Relaxed structures: Fd-3m La2Zr2O7(110) on I4/mcm Ba3SiO5(112)

1 cell of La2Zr2O7(110) on 1 of Ba3SiO5(112), with [1-10] along [11-1]; the film is strained by −0.2% and −4.9% in the plane and +2.4% along its normal. The learned potential PET-MAD placed the film on the substrate, for up to three pairs of terminations. DFT then relaxed up to 6 Å on each side of the interface, with the rest of the substrate held and the rest of the film rigid, and the same atoms of each slab alone.

The interface (30 Ba, 20 La, 120 O, 10 Si and 20 Zr atoms), relaxed in r2SCAN+rVV10:
200
Lattice="7.6082 0 0 0 10.2555 0 0 0 53.76" pbc="T T F"
Ba 6.885 0.659 7.024
O 4.858 2.615 7.22
Ba 4.019 5.112 7.181
O 6.074 8.958 8.129
Ba 0.96 7.552 8.164
O 6.083 6.344 8.278
O 3.689 7.572 8.297
O 1.861 5.057 8.439
O 1.148 0.052 8.483
Si 5.267 7.684 8.73
Si 5.233 2.584 8.799
O 6.857 2.461 8.984
Ba 1.876 2.54 9.066
O 4.634 3.926 9.527
O 4.534 1.314 9.558
O 5.251 7.791 10.373
Ba 3.133 9.604 10.419
Ba 6.911 5.059 10.565
Ba 3.138 5.839 10.636
Ba 6.909 10.253 10.642
O 0.89 7.673 10.806
O 1.75 1.252 11.762
O 1.756 3.869 11.758
Ba 4.349 2.553 11.987
O 7.036 2.576 12.172
O 4.848 0 12.454
Si 1.044 2.564 12.454
O 4.848 5.128 12.454
Si 1.044 7.692 12.454
O 2.656 7.692 12.761
Ba 5.32 7.692 12.971
O 0.318 6.378 13.117
O 0.318 9.005 13.117
O 1.203 2.564 14.087
Ba 2.772 0 14.348
Ba 6.576 0.7 14.348
Ba 6.576 4.428 14.348
Ba 2.772 5.128 14.348
O 4.342 2.564 14.608
O 5.227 6.378 15.579
O 5.227 9.005 15.579
Ba 0.225 7.692 15.725
O 2.888 7.692 15.934
O 0.696 0 16.242
Si 4.5 2.564 16.242
O 0.696 5.128 16.242
Si 4.5 7.692 16.242
O 6.112 2.564 16.549
Ba 1.168 2.564 16.759
O 3.773 1.25 16.905
O 3.773 3.877 16.905
O 4.659 7.692 17.875
Ba 6.228 0 18.136
Ba 6.228 5.128 18.136
Ba 2.424 5.827 18.136
Ba 2.424 9.556 18.136
O 0.19 7.692 18.396
O 1.075 1.25 19.367
O 1.075 3.877 19.367
Ba 3.681 2.564 19.513
O 6.344 2.564 19.723
O 4.184 0.021 19.991
Si 0.347 2.567 20.033
O 4.128 5.078 20.022
Si 0.374 7.691 20.042
O 1.996 7.683 20.294
Ba 4.733 7.71 20.46
O 7.258 6.372 20.692
O 7.298 8.998 20.766
O 0.524 2.565 21.666
Ba 2.206 10.215 21.787
Ba 5.792 4.433 21.907
Ba 2.047 5.328 21.886
Ba 5.964 0.696 22.099
O 3.767 2.036 22.331
O 4.35 6.421 22.805
O 4.458 9.026 22.833
O 2.155 7.873 23.468
Si 3.791 7.736 23.583
Ba 7.059 7.816 23.581
Si 3.828 2.481 23.915
O 7.174 5.362 23.918
O 3.165 3.969 23.98
O 5.426 2.507 24.317
Ba 0.591 3.064 24.293
O 7.369 0.001 24.884
O 2.902 1.49 24.882
O 4.29 7.67 25.126
Ba 4.984 5.188 25.417
Ba 2.252 9.192 25.807
La 6.442 1.043 26.658
O 0.953 3.04 26.787
O 4.188 3.258 26.958
Zr 2.687 1.981 27.065
O 4.054 0.321 27.357
O 1.083 0.409 27.554
O 6.363 9.426 28.464
O 2.522 8.49 28.74
O 6.394 2.559 28.913
La 0.618 4.13 28.905
O 2.555 5.359 29.042
O 6.35 5.723 28.982
Zr 4.375 9.35 29.005
O 2.578 2.425 29.061
La 4.498 4.126 29.118
Zr 0.707 9.386 29.085
O 4.191 0.345 30.521
O 4.714 8.006 30.541
O 0.889 0.349 30.624
O 0.392 8.011 30.603
Zr 6.363 6.703 30.81
La 2.532 6.672 30.862
Zr 2.548 1.645 30.962
La 6.377 1.738 30.998
O 0.976 2.886 31.281
O 4.141 2.859 31.317
O 0.303 5.442 31.302
O 4.8 5.45 31.316
O 6.358 0.342 32.891
O 2.554 0.791 32.89
O 6.359 3.335 32.887
Zr 0.653 4.168 32.891
Zr 4.457 4.172 32.89
O 2.555 5.004 32.894
O 6.359 7.542 32.892
O 2.555 7.996 32.892
La 0.651 9.294 32.892
La 4.456 9.297 32.892
O 0.964 2.895 34.518
O 4.146 2.892 34.514
O 0.342 5.445 34.518
O 4.768 5.444 34.518
Zr 2.554 1.605 34.84
La 6.358 1.606 34.841
La 2.554 6.732 34.843
Zr 6.36 6.731 34.843
O 0.962 0.315 35.163
O 4.145 0.317 35.167
O 0.341 8.021 35.169
O 4.773 8.025 35.168
O 2.555 2.414 36.794
O 6.359 2.868 36.794
La 0.652 4.17 36.794
La 4.456 4.166 36.794
O 2.554 5.47 36.793
O 6.358 5.919 36.792
O 2.554 8.463 36.789
Zr 0.653 9.3 36.792
Zr 4.457 9.296 36.793
O 6.359 10.132 36.797
O 0.964 0.317 38.42
O 4.146 0.317 38.42
O 0.342 8.02 38.416
O 4.768 8.023 38.42
Zr 2.556 1.603 38.745
La 6.358 1.605 38.745
La 2.554 6.734 38.743
Zr 6.358 6.733 38.742
O 0.969 2.897 39.07
O 4.145 2.893 39.071
O 0.341 5.445 39.069
O 4.766 5.443 39.065
O 6.358 0.342 40.695
O 2.554 0.791 40.695
O 6.359 3.335 40.691
Zr 0.653 4.168 40.695
Zr 4.457 4.172 40.695
O 2.555 5.004 40.699
O 6.359 7.542 40.696
O 2.555 7.996 40.696
La 0.651 9.294 40.696
La 4.456 9.297 40.696
O 0.949 2.879 42.3
O 4.159 2.877 42.295
O 0.328 5.446 42.271
O 4.781 5.444 42.274
Zr 2.554 1.672 42.581
La 6.356 1.739 42.561
La 2.553 6.689 42.725
Zr 6.36 6.686 42.741
O 0.944 0.353 42.989
O 4.162 0.355 42.991
O 0.341 8.016 43.001
O 4.77 8.017 43
O 2.558 2.425 44.525
Zr 0.753 9.376 44.515
Zr 4.357 9.372 44.514
O 2.553 5.359 44.554
O 6.358 5.719 44.58
O 2.554 8.44 44.597
O 6.356 2.611 44.662
La 0.621 4.216 44.703
La 4.486 4.217 44.7
O 6.36 9.75 44.897
O 1.063 0.271 46.164
O 4.051 0.273 46.163
Zr 2.556 1.788 46.381
La 6.358 1.393 46.507
O 0.859 2.905 46.706
O 4.253 2.908 46.709

The strained slab of Fd-3m La2Zr2O7(110) alone (20 La, 70 O and 20 Zr atoms), relaxed in r2SCAN+rVV10:
110
Lattice="7.6082 0 0 0 10.2555 0 0 0 33.6" pbc="T T F"
O 0.856 2.903 6.885
O 4.269 2.902 6.884
La 6.364 1.415 7.085
Zr 2.562 1.801 7.203
O 1.064 0.28 7.422
O 4.061 0.279 7.422
O 6.366 9.762 8.687
O 6.365 2.654 8.935
La 0.634 4.225 8.895
La 4.49 4.226 8.895
O 2.562 5.385 9.019
O 6.367 5.74 9.01
O 2.562 8.457 8.991
O 2.562 2.437 9.056
Zr 0.758 9.379 9.069
Zr 4.366 9.378 9.07
O 0.945 0.372 10.59
O 4.179 0.372 10.59
O 0.354 8.036 10.599
O 4.77 8.036 10.6
Zr 6.366 6.705 10.85
La 2.562 6.703 10.873
Zr 2.562 1.681 11.008
La 6.366 1.733 11.024
O 0.961 2.894 11.287
O 4.162 2.895 11.287
O 0.339 5.459 11.311
O 4.784 5.459 11.309
O 6.365 0.354 12.898
O 2.561 0.803 12.897
O 6.366 3.347 12.894
Zr 0.66 4.18 12.898
Zr 4.464 4.184 12.897
O 2.562 5.016 12.901
O 6.367 7.554 12.899
O 2.563 8.008 12.899
La 0.659 9.306 12.898
La 4.463 9.309 12.899
O 0.971 2.907 14.525
O 4.153 2.904 14.521
O 0.349 5.457 14.525
O 4.775 5.456 14.525
Zr 2.561 1.617 14.847
La 6.365 1.618 14.848
La 2.561 6.744 14.85
Zr 6.367 6.743 14.85
O 0.969 0.327 15.17
O 4.152 0.329 15.174
O 0.348 8.033 15.176
O 4.78 8.037 15.175
O 2.563 2.426 16.801
O 6.367 2.88 16.8
La 0.659 4.182 16.801
La 4.463 4.178 16.8
O 2.561 5.482 16.8
O 6.365 5.931 16.799
O 2.562 8.475 16.796
Zr 0.66 9.312 16.799
Zr 4.464 9.308 16.8
O 6.366 10.144 16.803
O 0.971 0.329 18.427
O 4.153 0.329 18.427
O 0.349 8.032 18.423
O 4.775 8.035 18.427
La 2.561 6.746 18.75
Zr 6.365 6.745 18.749
Zr 2.563 1.615 18.752
La 6.365 1.616 18.752
O 0.976 2.909 19.077
O 4.152 2.905 19.078
O 0.348 5.457 19.076
O 4.773 5.455 19.072
O 6.365 0.354 20.702
O 2.561 0.803 20.702
O 6.366 3.347 20.698
Zr 0.66 4.18 20.702
Zr 4.464 4.184 20.701
O 2.562 5.016 20.706
O 6.367 7.554 20.703
O 2.563 8.008 20.703
La 0.659 9.306 20.703
La 4.463 9.309 20.703
O 0.956 2.891 22.307
O 4.166 2.889 22.302
O 0.335 5.458 22.278
O 4.788 5.456 22.281
Zr 2.561 1.684 22.588
La 6.363 1.751 22.568
La 2.56 6.701 22.732
Zr 6.367 6.698 22.748
O 0.951 0.365 22.996
O 4.169 0.367 22.998
O 0.349 8.028 23.008
O 4.777 8.029 23.007
O 2.565 2.437 24.532
Zr 0.76 9.388 24.522
Zr 4.364 9.384 24.521
O 2.56 5.37 24.561
O 6.365 5.731 24.587
O 2.562 8.452 24.604
O 6.364 2.623 24.669
La 0.628 4.228 24.71
La 4.494 4.229 24.706
O 6.367 9.762 24.904
O 1.071 0.283 26.171
O 4.058 0.285 26.17
Zr 2.563 1.799 26.388
La 6.365 1.405 26.514
O 0.866 2.917 26.713
O 4.26 2.92 26.716
